Relaxed structures from a DFT study of As on Ga's site at the Ga core of the 30° Shockley partial in GaAs (F-43m)

They can include metastable forms and reference structures, such as a clean host or a free molecule. Learned potentials proposed many of the starting structures, and made any amorphous part.

Carriers that the clean core traps (288 As and 288 Ga atoms, charge +2), relaxed in r2SCAN:
576
Lattice="21.4436 -19.6645 0.9696 20.3312 19.6645 -0.8532 0 0 16.0337" pbc="T T T"
As 12.494 9.398 -0.355
Ga 28.722 10.222 -0.291
As 17.195 6.131 -0.182
Ga 26.447 6.948 -0.191
As 19.487 9.395 -0.166
As 26.423 9.394 -0.207
Ga 14.827 10.211 -0.238
Ga 21.802 10.208 -0.158
As 14.852 12.676 -0.218
Ga 24.113 13.478 -0.155
As 21.91 2.851 -0.062
Ga 17.262 3.68 -0.113
Ga 24.207 3.674 -0.079
As 24.148 6.124 -0.145
Ga 19.513 6.941 -0.148
As 21.803 12.662 -0.13
Ga 17.184 13.486 -0.144
As 17.245 15.944 -0.067
As 24.135 15.931 -0.085
Ga 19.579 16.778 -0.036
As 12.972 -0.459 0.143
Ga 15.218 0.411 0.057
Ga 22.033 0.4 0.056
Ga 12.99 -2.918 0.287
Ga 26.848 -2.875 0.267
As 29.291 -6.952 0.415
As 31.644 -3.614 0.435
Ga 10.73 -6.304 0.466
Ga 31.619 -6.101 0.512
As 10.759 -3.896 0.474
As 8.393 -7.01 0.591
Ga 6.099 -2.903 0.714
Ga 34 -2.814 0.846
As 6.137 -0.43 0.85
Ga 3.9 0.441 0.953
As 41.202 -0.421 1.074
Ga 38.913 0.42 1.129
As 34.138 -0.362 1.231
As 4.221 2.882 1.196
Ga 6.584 3.681 1.264
As 6.637 6.138 1.369
Ga 34.486 3.769 1.499
As 34.529 6.204 1.531
Ga 8.983 6.919 1.56
Ga 11.328 10.237 1.624
As 11.429 2.805 1.684
As 32.189 3.007 1.69
As 13.69 6.125 1.724
Ga 29.894 7.02 1.691
As 29.889 9.45 1.698
As 9.581 -0.623 1.761
Ga 13.745 3.669 1.801
As 27.614 6.146 1.804
Ga 16.017 6.942 1.806
As 16 9.399 1.779
As 22.959 9.391 1.843
Ga 18.324 10.211 1.834
Ga 25.266 10.207 1.807
As 25.26 12.656 1.832
As 18.435 2.856 1.917
As 25.372 2.857 1.93
Ga 20.743 3.672 1.931
Ga 27.657 3.696 1.884
As 20.678 6.124 1.867
Ga 22.987 6.94 1.86
As 18.338 12.668 1.863
Ga 20.658 13.487 1.884
Ga 23.024 16.774 1.947
As 30.035 -0.415 2.014
As 20.707 15.943 1.96
As 16.285 -0.415 2.117
As 23.207 -0.424 2.072
Ga 11.766 0.392 2.076
Ga 18.584 0.408 2.078
Ga 25.494 0.406 2.055
As 18.73 -16.785 2.192
Ga 21.047 -15.954 2.162
As 21.108 -13.501 2.244
As 21.043 -3.687 2.198
Ga 16.414 -2.867 2.219
Ga 23.352 -2.875 2.207
Ga 16.505 -12.657 2.305
Ga 23.43 -12.686 2.258
As 16.505 -10.211 2.33
As 23.45 -10.23 2.289
Ga 18.816 -9.401 2.288
Ga 25.775 -9.422 2.336
As 18.791 -6.951 2.274
As 25.765 -6.965 2.314
Ga 21.103 -6.139 2.261
As 14.12 -3.701 2.306
As 28.046 -3.691 2.306
Ga 30.36 -2.838 2.35
Ga 14.159 -6.153 2.35
Ga 28.089 -6.151 2.39
Ga 9.556 -3.011 2.404
Ga 32.161 0.663 2.371
As 30.449 -10.269 2.49
Ga 11.876 -9.429 2.466
As 11.863 -6.991 2.493
As 32.794 -6.948 2.546
Ga 7.233 -6.202 2.61
Ga 35.133 -6.16 2.746
As 7.249 -3.758 2.664
Ga 7.488 0.41 2.741
As 35.192 -3.697 2.822
Ga 37.547 -2.891 2.917
As 2.829 -0.426 2.96
Ga 0.548 0.422 3.009
As 37.781 -0.435 3.117
Ga 35.507 0.383 3.19
As 7.796 2.822 3.257
As 35.621 2.866 3.439
Ga 10.171 3.579 3.61
As 10.164 6.064 3.596
Ga 33.379 7.007 3.554
Ga 31.075 3.863 3.701
As 31.052 6.273 3.684
Ga 12.493 6.92 3.703
As 12.495 9.396 3.653
Ga 28.73 10.236 3.722
As 14.929 2.852 3.849
As 17.189 6.125 3.828
Ga 26.454 6.958 3.812
As 19.487 9.395 3.843
As 26.429 9.406 3.802
Ga 14.826 10.209 3.771
As 14.849 12.673 3.79
As 21.916 2.854 3.948
As 28.84 2.868 3.862
Ga 17.253 3.671 3.9
Ga 24.212 3.677 3.927
As 24.155 6.128 3.864
Ga 19.509 6.94 3.862
Ga 21.804 10.212 3.851
As 21.813 12.669 3.879
Ga 17.18 13.482 3.87
Ga 24.127 13.489 3.854
As 24.176 15.947 3.923
Ga 28.91 0.392 4.032
As 17.237 15.939 3.95
Ga 19.566 16.773 3.979
As 19.771 -0.417 4.079
As 26.633 -0.425 4.088
Ga 15.062 0.408 4.091
Ga 22.062 0.405 4.069
As 22.186 -16.783 4.158
Ga 17.585 -15.951 4.213
Ga 24.517 -15.954 4.176
As 17.581 -3.688 4.221
As 24.53 -3.696 4.232
Ga 19.882 -2.868 4.194
As 12.737 -0.436 4.198
As 17.645 -13.497 4.288
As 24.586 -13.5 4.264
Ga 19.958 -12.677 4.256
Ga 26.919 -12.691 4.332
As 19.969 -10.223 4.289
Ga 15.354 -9.402 4.347
Ga 22.286 -9.411 4.29
As 15.331 -6.958 4.339
As 22.267 -6.957 4.274
Ga 24.587 -6.15 4.302
Ga 17.635 -6.138 4.28
Ga 12.943 -2.883 4.299
Ga 26.842 -2.872 4.271
As 13.052 -10.228 4.434
As 26.951 -10.229 4.354
As 29.298 -6.944 4.417
As 31.658 -3.592 4.413
Ga 29.285 -9.42 4.465
Ga 10.67 -6.135 4.485
Ga 31.625 -6.082 4.508
As 10.637 -3.658 4.498
As 8.383 -6.986 4.603
Ga 6.167 -2.906 4.718
Ga 34.04 -2.858 4.827
As 6.408 -0.442 4.813
Ga 4.08 0.414 4.93
Ga 32.26 0.657 4.869
As 41.164 -0.427 5.104
As 34.386 -0.434 5.214
Ga 38.891 0.423 5.157
As 4.247 2.87 5.196
Ga 6.597 3.671 5.257
As 6.647 6.133 5.365
Ga 34.519 3.776 5.458
As 34.543 6.209 5.531
As 32.241 2.985 5.637
Ga 8.987 6.919 5.56
Ga 11.327 10.24 5.628
As 11.387 2.781 5.715
As 13.677 6.108 5.737
Ga 29.895 7.022 5.707
As 29.89 9.452 5.715
Ga 13.724 3.645 5.819
Ga 27.663 3.696 5.84
As 27.616 6.147 5.809
Ga 16.008 6.932 5.816
As 15.996 9.392 5.788
Ga 18.322 10.207 5.843
Ga 25.264 10.203 5.816
As 25.255 12.65 5.847
As 18.439 2.857 5.923
As 25.378 2.857 5.938
Ga 20.746 3.674 5.937
As 20.679 6.125 5.874
Ga 22.988 6.939 5.866
As 22.957 9.39 5.852
As 18.339 12.665 5.872
Ga 20.66 13.486 5.891
Ga 23.029 16.781 5.945
As 30.263 -0.35 5.995
As 20.711 15.943 5.965
As 16.307 -0.421 6.066
As 23.211 -0.421 6.1
Ga 18.597 0.409 6.053
Ga 25.501 0.407 6.079
As 18.726 -16.782 6.196
Ga 21.043 -15.95 6.172
As 21.046 -3.685 6.213
Ga 16.415 -2.871 6.213
Ga 23.356 -2.873 6.218
As 21.108 -13.496 6.252
Ga 16.515 -12.652 6.306
Ga 23.429 -12.676 6.267
As 16.51 -10.207 6.342
As 23.454 -10.221 6.297
Ga 18.82 -9.397 6.299
Ga 25.78 -9.412 6.346
As 25.777 -6.952 6.321
As 18.793 -6.947 6.288
Ga 14.164 -6.156 6.344
Ga 21.105 -6.137 6.273
As 14.122 -3.706 6.284
As 28.076 -3.668 6.301
Ga 30.394 -2.794 6.327
Ga 11.627 0.38 6.272
Ga 11.877 -9.431 6.435
As 11.866 -6.995 6.434
Ga 28.104 -6.133 6.391
As 30.451 -10.268 6.494
As 32.791 -6.945 6.548
Ga 7.226 -6.213 6.635
Ga 9.523 -3.009 6.624
As 7.224 -3.775 6.713
Ga 35.133 -6.172 6.76
As 35.19 -3.71 6.837
Ga 37.54 -2.891 6.934
As 2.859 -0.417 6.91
Ga 7.346 0.432 6.942
Ga 0.57 0.423 6.983
As 37.76 -0.43 7.159
Ga 35.505 0.459 7.202
As 9.513 -0.616 7.254
As 7.758 2.85 7.285
As 35.628 2.908 7.436
Ga 33.381 7.019 7.547
Ga 10.149 3.596 7.632
Ga 31.072 3.776 7.639
As 10.155 6.075 7.607
As 31.076 6.211 7.677
Ga 12.488 6.924 7.711
As 12.493 9.399 7.659
Ga 28.722 10.222 7.735
As 17.194 6.132 7.836
Ga 26.45 6.948 7.817
As 26.424 9.394 7.811
Ga 14.827 10.206 7.782
As 14.853 12.671 7.803
As 14.949 2.849 7.856
As 28.823 2.896 7.859
Ga 17.26 3.681 7.904
Ga 24.21 3.676 7.929
As 24.149 6.125 7.873
Ga 19.512 6.942 7.87
As 19.486 9.395 7.852
Ga 21.801 10.209 7.859
As 21.802 12.663 7.889
Ga 17.184 13.483 7.878
Ga 24.112 13.479 7.864
As 24.134 15.932 7.935
Ga 29.018 0.456 7.957
As 21.913 2.852 7.956
As 17.245 15.943 7.96
Ga 19.58 16.777 7.989
As 19.735 -0.414 8.094
As 26.731 -0.414 8.076
Ga 15.215 0.411 8.074
Ga 22.037 0.402 8.082
As 22.192 -16.783 8.161
Ga 24.524 -15.957 8.176
Ga 17.607 -15.941 8.222
As 17.567 -3.682 8.231
As 24.551 -3.684 8.239
Ga 19.871 -2.865 8.202
As 12.97 -0.459 8.16
As 17.651 -13.49 8.296
As 24.589 -13.502 8.265
Ga 19.964 -12.672 8.266
Ga 26.924 -12.702 8.334
As 19.976 -10.219 8.297
Ga 22.293 -9.405 8.299
As 15.317 -6.952 8.349
As 22.278 -6.951 8.282
Ga 17.625 -6.134 8.29
Ga 24.598 -6.141 8.309
Ga 12.989 -2.918 8.304
Ga 26.871 -2.868 8.269
As 13.033 -10.204 8.439
As 26.952 -10.236 8.36
Ga 15.345 -9.399 8.353
As 29.293 -6.949 8.424
As 31.636 -3.609 8.415
Ga 29.284 -9.427 8.472
Ga 10.73 -6.303 8.485
Ga 31.621 -6.101 8.517
As 10.758 -3.896 8.492
As 8.393 -7.01 8.614
Ga 6.099 -2.902 8.733
Ga 33.998 -2.898 8.826
As 6.136 -0.429 8.871
Ga 3.898 0.441 8.977
As 41.207 -0.423 9.112
As 34.285 -0.429 9.154
Ga 38.921 0.421 9.168
As 4.219 2.882 9.214
Ga 6.582 3.681 9.281
As 6.636 6.138 9.386
Ga 34.55 3.79 9.468
As 34.54 6.218 9.531
Ga 32.219 0.667 9.593
Ga 8.982 6.917 9.576
Ga 11.326 10.234 9.639
As 11.428 2.806 9.701
As 32.231 3.046 9.672
As 13.689 6.126 9.741
Ga 29.909 6.992 9.699
As 29.896 9.43 9.718
As 9.582 -0.624 9.778
Ga 13.744 3.67 9.818
As 27.619 6.148 9.817
Ga 16.015 6.942 9.825
As 15.999 9.399 9.8
Ga 25.265 10.206 9.823
As 25.261 12.655 9.849
As 18.433 2.856 9.933
As 25.377 2.856 9.941
Ga 20.742 3.674 9.945
Ga 27.654 3.702 9.859
As 20.677 6.125 9.883
Ga 22.986 6.941 9.875
As 22.958 9.391 9.86
Ga 18.323 10.21 9.853
As 18.338 12.668 9.884
Ga 20.658 13.486 9.904
As 20.707 15.942 9.983
Ga 23.025 16.774 9.968
As 16.282 -0.416 10.134
As 23.239 -0.419 10.087
As 30.143 -0.41 10.072
Ga 11.766 0.393 10.093
Ga 18.579 0.409 10.094
Ga 25.539 0.408 10.058
As 18.734 -16.782 10.209
Ga 21.053 -15.952 10.182
As 21.052 -3.682 10.214
Ga 16.412 -2.867 10.236
Ga 23.364 -2.871 10.22
As 21.111 -13.498 10.261
Ga 16.52 -12.651 10.313
Ga 23.434 -12.682 10.275
As 16.51 -10.207 10.345
As 23.455 -10.225 10.306
Ga 18.821 -9.397 10.303
As 25.775 -6.956 10.33
As 18.796 -6.947 10.29
Ga 21.108 -6.135 10.277
As 14.119 -3.704 10.323
As 28.07 -3.678 10.317
Ga 25.781 -9.417 10.352
Ga 14.159 -6.156 10.367
Ga 28.102 -6.145 10.403
Ga 9.556 -3.011 10.422
Ga 30.405 -2.871 10.37
As 30.448 -10.27 10.505
Ga 11.878 -9.435 10.479
As 11.863 -6.996 10.51
As 32.789 -6.95 10.559
Ga 7.232 -6.2 10.63
As 7.25 -3.757 10.682
Ga 35.129 -6.17 10.766
As 35.176 -3.701 10.843
Ga 7.491 0.41 10.759
Ga 37.53 -2.893 10.936
As 2.826 -0.426 10.986
Ga 0.546 0.423 11.041
As 37.714 -0.425 11.142
Ga 35.454 0.474 11.201
As 7.796 2.822 11.274
As 35.62 2.917 11.457
Ga 10.171 3.579 11.627
As 10.164 6.064 11.614
Ga 33.391 6.994 11.567
Ga 31.036 3.797 11.707
As 31.072 6.22 11.697
Ga 12.492 6.92 11.72
As 12.494 9.396 11.67
Ga 28.733 10.228 11.735
As 17.189 6.124 11.845
Ga 26.453 6.957 11.826
As 26.43 9.404 11.817
Ga 14.824 10.212 11.791
As 14.844 12.679 11.815
As 14.928 2.851 11.865
As 28.8 2.894 11.882
Ga 17.253 3.67 11.916
Ga 24.21 3.679 11.937
As 24.154 6.129 11.878
Ga 19.508 6.939 11.879
As 19.487 9.394 11.86
Ga 21.803 10.211 11.868
As 21.814 12.667 11.896
Ga 17.176 13.486 11.887
Ga 24.128 13.488 11.87
As 24.179 15.946 11.94
As 21.916 2.854 11.959
As 17.227 15.946 11.969
Ga 19.559 16.775 11.997
As 19.772 -0.418 12.088
As 26.685 -0.425 12.1
Ga 15.059 0.407 12.107
Ga 22.063 0.404 12.072
Ga 28.951 0.46 12.052
As 22.186 -16.783 12.18
Ga 24.517 -15.954 12.195
Ga 17.61 -15.94 12.232
As 17.581 -3.69 12.236
As 24.544 -3.689 12.248
Ga 19.883 -2.869 12.207
As 12.735 -0.438 12.215
As 17.646 -13.488 12.306
As 24.585 -13.5 12.282
Ga 19.962 -12.673 12.274
Ga 26.918 -12.693 12.349
As 19.971 -10.219 12.306
Ga 22.29 -9.407 12.306
As 22.273 -6.952 12.291
Ga 17.635 -6.14 12.296
Ga 24.594 -6.146 12.319
Ga 12.942 -2.885 12.315
Ga 26.864 -2.879 12.289
As 13.05 -10.24 12.448
As 26.949 -10.232 12.371
Ga 15.354 -9.409 12.362
As 15.33 -6.963 12.355
As 29.291 -6.951 12.437
Ga 29.282 -9.427 12.483
Ga 10.671 -6.139 12.501
Ga 31.622 -6.116 12.534
As 10.638 -3.662 12.514
As 31.639 -3.624 12.451
As 8.384 -6.992 12.618
Ga 6.169 -2.904 12.734
Ga 33.999 -2.89 12.848
As 6.412 -0.441 12.83
Ga 4.086 0.414 12.948
As 41.128 -0.423 13.123
As 34.265 -0.419 13.184
Ga 38.843 0.427 13.187
As 4.249 2.87 13.213
Ga 6.599 3.671 13.274
As 6.647 6.132 13.382
Ga 34.539 3.786 13.506
As 34.536 6.215 13.56
Ga 8.987 6.918 13.578
Ga 11.328 10.236 13.649
Ga 32.198 0.667 13.674
As 11.387 2.781 13.732
As 32.219 3.048 13.709
Ga 29.901 7 13.722
As 29.893 9.435 13.723
Ga 13.725 3.645 13.835
As 13.678 6.108 13.754
As 27.611 6.152 13.827
Ga 16.008 6.932 13.832
As 15.996 9.393 13.805
Ga 25.264 10.201 13.832
As 18.439 2.855 13.938
Ga 27.638 3.709 13.892
As 20.679 6.123 13.89
Ga 22.988 6.938 13.882
As 22.957 9.388 13.868
Ga 18.322 10.207 13.859
As 25.256 12.648 13.863
As 18.339 12.666 13.885
Ga 20.66 13.486 13.905
As 25.363 2.856 13.951
Ga 20.746 3.672 13.952
As 20.712 15.943 13.977
Ga 23.03 16.78 13.959
As 16.306 -0.422 14.081
As 23.205 -0.424 14.099
As 30.121 -0.418 14.1
Ga 18.597 0.407 14.065
Ga 25.491 0.406 14.079
As 18.718 -16.781 14.224
Ga 21.041 -15.951 14.193
As 21.045 -3.687 14.227
Ga 16.414 -2.873 14.228
Ga 23.355 -2.875 14.231
As 21.103 -13.498 14.271
Ga 16.516 -12.653 14.33
Ga 23.426 -12.678 14.285
As 23.451 -10.223 14.315
Ga 18.818 -9.399 14.316
As 25.771 -6.957 14.34
As 18.791 -6.949 14.304
Ga 21.104 -6.139 14.289
As 14.121 -3.709 14.3
As 28.062 -3.682 14.334
Ga 11.629 0.381 14.289
As 16.506 -10.209 14.36
Ga 25.777 -9.417 14.364
As 11.866 -7.002 14.449
Ga 14.163 -6.16 14.36
Ga 28.099 -6.149 14.417
Ga 30.397 -2.878 14.401
As 30.45 -10.27 14.513
Ga 11.877 -9.44 14.453
As 32.788 -6.95 14.576
Ga 7.227 -6.213 14.647
Ga 9.524 -3.009 14.639
As 7.225 -3.775 14.728
Ga 35.124 -6.154 14.782
As 35.164 -3.683 14.872
As 2.857 -0.417 14.919
Ga 37.52 -2.885 14.951
Ga 0.567 0.423 14.989
Ga 7.351 0.432 14.958
As 37.67 -0.418 15.175
As 9.517 -0.617 15.269
Ga 35.387 0.463 15.305
As 7.76 2.849 15.302
As 35.604 2.912 15.491
Ga 10.15 3.597 15.649
As 10.155 6.076 15.625
Ga 33.373 7.015 15.589
As 31.061 6.219 15.71
Ga 12.489 6.924 15.729
Ga 31.037 3.788 15.761
As 14.95 2.849 15.872
As 28.791 2.892 15.89
As 19.732 -0.416 16.105
As 26.649 -0.425 16.094
Ga 28.909 0.453 16.059
As 22.192 -16.784 16.177
Ga 24.525 -15.958 16.192
Ga 17.591 -15.945 16.25
As 17.565 -3.684 16.247
Ga 19.87 -2.867 16.217
As 17.642 -13.493 16.32
As 24.588 -13.503 16.282
Ga 19.957 -12.677 16.286
As 19.97 -10.223 16.315
Ga 22.288 -9.411 16.317
As 22.271 -6.957 16.3
Ga 17.624 -6.136 16.307
Ga 24.589 -6.149 16.328
As 24.534 -3.694 16.257
Ga 26.923 -12.703 16.351
As 26.95 -10.239 16.378
Ga 15.342 -9.402 16.374
As 15.315 -6.954 16.367
As 13.029 -10.207 16.461
Ga 29.283 -9.429 16.491
